Relaxed surfaces of Ge3Cr2O12 (I-4)

Miller indices refer to the conventional cell with roughly a = 4.8 Å, c = 23.9 Å. A slab's termination, or an adsorbate's site, needn't be the most stable one. Unless it was free, the lattice is the bulk crystal's, which may come from another functional.

A (001) slab (2 Cr, 3 Ge and 12 O atoms), relaxed in r2SCAN+rVV10:
17
Lattice="4.8264 0 0 0 4.8264 0 0 0 23.8485" pbc="T T F"
O 3.497 1.726 7.11
O 1.329 3.1 7.11
Cr 2.413 2.413 7.995
O 1.62 1.235 9.025
O 3.206 3.592 9.025
Ge 2.413 0 9.978
O 3.617 0.8 10.955
O 1.21 4.026 10.955
Ge 0 0 11.924
O 0.8 1.21 12.893
O 4.026 3.617 12.893
Ge 0 2.413 13.87
O 3.592 1.62 14.823
O 1.235 3.206 14.823
Cr 2.413 2.413 15.853
O 1.726 1.329 16.738
O 3.1 3.497 16.738

A (001) slab (4 Cr, 6 Ge and 24 O atoms), relaxed in r2SCAN+rVV10 with the first 22 atoms held:
34
Lattice="4.8264 0 0 0 4.8264 0 0 0 35.2594" pbc="T T F"
O 3.617 0.805 10.959
O 1.21 4.022 10.959
Ge 0 0 11.924
O 0.805 1.21 12.89
O 4.022 3.617 12.89
Ge 0 2.413 13.863
O 3.584 1.605 14.8
O 1.242 3.221 14.8
Cr 2.413 2.413 15.827
O 1.683 1.353 16.708
O 3.143 3.473 16.708
O 3.766 0.73 18.551
O 1.06 4.096 18.551
Cr 0 0 19.432
O 0.808 1.171 20.46
O 4.019 3.655 20.46
Ge 0 2.413 21.396
O 3.623 1.609 22.37
O 1.204 3.218 22.37
Ge 2.413 2.413 23.335
O 1.609 1.204 24.301
O 3.218 3.623 24.301
O 3.497 1.726 7.117
O 1.329 3.101 7.117
Cr 2.413 2.413 8.002
O 1.619 1.234 9.031
O 3.207 3.592 9.031
Ge 2.413 0 9.984
Ge 2.413 0 25.276
O 3.647 0.794 26.228
O 1.179 4.032 26.228
Cr 0 0 27.257
O 0.687 1.084 28.142
O 4.139 3.743 28.142
